Relaxed surfaces of Hf3C2S (P63/mmc)

Miller indices refer to the conventional cell with roughly a = 3.3 Å, c = 17.4 Å. A slab's termination, or an adsorbate's site, needn't be the most stable one. Unless it was free, the lattice is the bulk crystal's, which may come from another functional.

A (0001) slab with S beyond the crystal's formula (4 C, 6 Hf and 3 S atoms), relaxed in r2SCAN:
13
Lattice="3.3595 0 0 -1.6797 2.9094 0 0 0 32.3109" pbc="T T F"
S 0 0 7.59
Hf 1.68 0.97 9.157
C 0 1.94 10.476
Hf 0 0 11.775
C 1.68 0.97 13.188
Hf 0 1.94 14.325
S 0 0 16.155
Hf 0 1.94 17.986
C 1.68 0.97 19.123
Hf 0 0 20.536
C 0 1.94 21.835
Hf 1.68 0.97 23.154
S 0 0 24.721

A (0001) slab (8 C, 12 Hf and 4 S atoms), relaxed in r2SCAN:
24
Lattice="3.3595 0 0 0 5.8188 0 0 0 32.3109" pbc="T T F"
S 0 0.089 7.606
Hf 0 1.887 9.328
Hf 1.68 4.876 9.257
C 1.68 0.957 10.45
C 0 3.879 10.438
Hf 1.68 2.924 11.826
Hf 0 5.795 11.843
C 0 1.934 13.187
C 1.68 4.841 13.192
Hf 1.68 0.958 14.324
Hf 0 3.873 14.325
S 1.68 2.901 16.154
S 0 5.81 16.157
Hf 1.68 0.963 17.986
Hf 0 3.867 17.987
C 0 1.932 19.119
C 1.68 4.843 19.124
Hf 0 0.015 20.485
Hf 1.68 2.885 20.468
C 1.68 0.97 21.873
C 0 3.867 21.861
Hf 1.68 4.797 22.983
Hf 0 1.966 23.054
S 1.68 2.998 24.705

A (0001) slab with C2Hf3 beyond the crystal's formula (6 C, 9 Hf and 2 S atoms), relaxed in r2SCAN:
17
Lattice="3.3595 0 0 -1.6797 2.9094 0 0 0 37.2908" pbc="T T F"
Hf 1.68 0.97 7.496
C 0 1.94 8.591
Hf 0 0 10.004
C 1.68 0.97 11.357
Hf 0 1.94 12.484
S 0 0 14.322
Hf 0 1.94 16.155
C 1.68 0.97 17.273
Hf 0 0 18.645
C 0 1.94 20.018
Hf 1.68 0.97 21.135
S 0 0 22.969
Hf 1.68 0.97 24.807
C 0 1.94 25.934
Hf 0 0 27.287
C 1.68 0.97 28.7
Hf 0 1.94 29.795
